Relaxed structures from a DFT study of the aqueous cleavage of the Ta-N bond of TaO(OH)2-NHTaO(OH)2 (a cluster model of the oxidised surface of a nitride of Ta) by OH⁻; 3 further explicit waters, hydrolysis

They can include metastable forms and fragments. Learned potentials proposed many of the starting structures.

The reactants' complex (12 H, 1 N, 10 O and 2 Ta atoms, charge -1, singlet), relaxed in B3LYP-D4 in a continuum of water:
25
pbc="F F F"
O 0.154 3.223 -2.05
Ta 0.06 1.97 -0.803
O 0.598 2.667 1.003
O 1.871 1.068 -0.837
N -0.523 0.093 -1.754
Ta -0.859 -1.818 -0.538
O -2.264 -2.367 -1.477
O 0.599 -2.537 -1.7
O -0.741 -3.301 0.785
O -1.783 -0.59 0.752
O 1.106 -1.063 0.635
O 0.061 0.524 2.613
O -1.819 1.975 -0.251
H 1.513 2.971 1.106
H 0.142 -0.161 -2.49
H -1.415 0.251 -2.233
H 1.525 -2.356 -1.487
H -0.01 -3.302 1.419
H -1.284 -0.241 1.517
H 1.566 -0.361 0.104
H 0.862 -0.605 1.473
H 0.276 1.387 2.177
H 0.204 0.644 3.563
H -2.088 1.121 0.162
H 2.247 0.807 -1.691

The products' complex (12 H, 1 N, 10 O and 2 Ta atoms, charge -1, singlet), relaxed in B3LYP-D4 in a continuum of water:
25
pbc="F F F"
O 0.663 0.215 -3.968
Ta 0.026 -0.1 -2.344
O 0.116 -2.016 -1.988
O -1.968 -0.255 -2.54
N 2.008 -0.136 -1.205
Ta 0.457 0.961 2.307
O -0.885 1.464 1.192
O -0.243 0.46 4.063
O 1.723 2.447 2.392
O 1.25 -0.513 1.62
O -0.516 -2.4 0.659
O -2.559 -0.522 0.238
O -0.133 1.62 -1.438
H -0.073 -2.3 -1.057
H 2.526 0.743 -1.278
H 2.633 -0.886 -1.511
H -1.038 0.886 4.42
H 2.674 2.287 2.497
H 0.156 -1.78 1.036
H -1.313 -1.828 0.56
H 1.816 -0.289 -0.197
H -2.475 -0.445 -0.738
H -2.002 0.217 0.587
H -0.405 1.626 -0.483
H -2.439 0.543 -2.825
